Relaxed structures from a DFT study of the aqueous cleavage of the Si-O bond of SiF3-OH by water; 3 further explicit waters

They can include metastable forms and fragments. Learned potentials proposed many of the starting structures.

The reactants' complex (3 F, 9 H, 5 O and 1 Si atoms, singlet), relaxed in B3LYP-D4 in a continuum of water:
18
pbc="F F F"
F 0.119 1.193 2.193
Si 1.4 0.265 2.007
F 0.863 -1.225 2.162
F 2.328 0.53 3.27
O 2.206 0.535 0.676
O -1.994 -0.759 0.159
O 0.013 -2.214 -1.013
O 1.114 0.216 -1.576
O -1.208 1.648 -1.035
H 1.783 0.415 -0.269
H -1.947 -0.68 1.124
H -1.765 0.134 -0.185
H -0.757 -1.788 -0.559
H -0.372 -2.731 -1.737
H 0.313 0.785 -1.511
H 0.759 -0.707 -1.501
H -1.067 2.419 -0.461
H -1.788 1.966 -1.745

The products' complex (3 F, 9 H, 5 O and 1 Si atoms, singlet), relaxed in B3LYP-D4 in a continuum of water:
18
pbc="F F F"
F -1.433 0.76 -0.752
Si -0.768 -0.393 -1.788
F -0.105 -1.559 -2.851
F -1.92 -0.055 -2.908
O 0.929 0.587 2.365
O -1.085 -1.574 -0.639
O 0.66 0.488 -1.818
O -0.927 -1.037 1.975
O 1.538 1.85 0.301
H 1.712 0.081 2.646
H -0.794 -2.465 -0.882
H -1.025 -1.239 1.004
H 1.177 1.117 1.479
H 1.364 0.097 -2.356
H 0.14 -0.098 2.184
H -1.775 -0.66 2.256
H 1.202 1.376 -0.51
H 1.11 2.722 0.295

An intermediate (3 F, 9 H, 5 O and 1 Si atoms, singlet), relaxed in B3LYP-D4 in a continuum of water:
18
pbc="F F F"
F 2.869 0.76 1.024
Si 1.18 0.669 1.216
F -0.505 0.568 1.457
F 1.35 1.105 2.785
O 0.915 1.828 0.038
O 1.179 -0.963 0.791
O -2.489 -1.179 0.696
O -0.615 -1.57 -1.01
O -0.516 0.738 -2.107
H 1.729 2.196 -0.338
H -1.954 -0.475 1.119
H 2.06 -1.322 0.599
H -1.461 -1.506 -0.432
H 0.134 -1.449 -0.334
H -0.597 -0.695 -1.561
H -3.288 -0.737 0.369
H -0.019 1.226 -1.407
H 0.029 0.805 -2.907

An intermediate (3 F, 9 H, 5 O and 1 Si atoms, singlet), relaxed in B3LYP-D4 in a continuum of water:
18
pbc="F F F"
F 1.45 1.354 -2.114
Si 2.049 1.13 -0.562
F 3.295 0.246 -1.146
F 2.534 0.786 1.021
O 2.23 2.765 -0.368
O -2.507 -1.624 0.539
O 0.587 0.298 -0.202
O -1.488 -0.141 -1.56
O -0.172 -0.944 1.855
H 2.567 3.032 0.5
H -3.346 -1.304 0.909
H -1.057 -1.227 1.519
H -1.355 -0.688 -2.351
H -0.207 0.161 -0.857
H -1.95 -0.722 -0.907
H -2.642 -2.576 0.398
H -0.351 -0.383 2.626
H 0.365 -0.164 0.701

An intermediate (3 F, 9 H, 5 O and 1 Si atoms, singlet), relaxed in B3LYP-D4 in a continuum of water:
18
pbc="F F F"
F 1.517 -1.99 1.06
Si 2.056 -0.413 0.87
F 2.429 1.222 0.663
F 2.312 -0.281 2.479
O 0.481 -0.027 0.282
O -1.587 -1.548 -0.058
O 3.285 -0.921 -0.116
O -0.467 2.103 -0.583
O -2.807 0.837 -0.999
H -0.266 -0.706 0.189
H -1.954 -1.949 0.747
H -1.468 -2.285 -0.68
H 0.155 0.923 -0.05
H 3.842 -0.209 -0.463
H -1.384 1.766 -0.78
H -0.574 2.786 0.099
H -2.495 -0.055 -0.733
H -3.077 0.746 -1.926
